Relaxed point defects in HfPt (Pm-3m)

Each is one defect in a periodic cell, named by the atoms that it adds and removes. Nearby atoms may have rearranged, and its site needn't be the most stable one. Unless it was free, the lattice is the bulk crystal's, which may come from another functional.

One Hf vacancy (Hf26Pt27), relaxed in r2SCAN:
53
Lattice="9.9443 0 0 0 9.9443 0 0 0 9.9443" pbc="T T T"
Hf 3.018 0 0
Hf 6.927 0 0
Hf 0 3.018 0
Hf 3.342 3.342 0
Hf 6.602 3.342 0
Hf 3.342 6.602 0
Hf 6.602 6.602 0
Hf 0 6.927 0
Pt 4.972 1.471 1.471
Pt 1.471 4.972 1.471
Pt 8.473 4.972 1.471
Pt 4.972 8.473 1.471
Pt 1.833 1.833 1.833
Pt 8.112 1.833 1.833
Pt 1.833 8.112 1.833
Pt 8.112 8.112 1.833
Pt 4.972 4.972 1.941
Hf 0 0 3.018
Hf 3.342 0 3.342
Hf 6.602 0 3.342
Hf 0 3.342 3.342
Hf 3.328 3.328 3.328
Hf 6.616 3.328 3.328
Hf 0 6.602 3.342
Hf 3.328 6.616 3.328
Hf 6.616 6.616 3.328
Pt 1.471 1.471 4.972
Pt 8.473 1.471 4.972
Pt 4.972 1.941 4.972
Pt 1.941 4.972 4.972
Pt 4.972 4.972 4.972
Pt 8.003 4.972 4.972
Pt 4.972 8.003 4.972
Pt 1.471 8.473 4.972
Pt 8.473 8.473 4.972
Hf 3.342 0 6.602
Hf 6.602 0 6.602
Hf 0 3.342 6.602
Hf 3.328 3.328 6.616
Hf 6.616 3.328 6.616
Hf 0 6.602 6.602
Hf 3.328 6.616 6.616
Hf 6.616 6.616 6.616
Hf 0 0 6.927
Pt 4.972 4.972 8.003
Pt 1.833 1.833 8.112
Pt 8.112 1.833 8.112
Pt 1.833 8.112 8.112
Pt 8.112 8.112 8.112
Pt 4.972 1.471 8.473
Pt 1.471 4.972 8.473
Pt 8.473 4.972 8.473
Pt 4.972 8.473 8.473
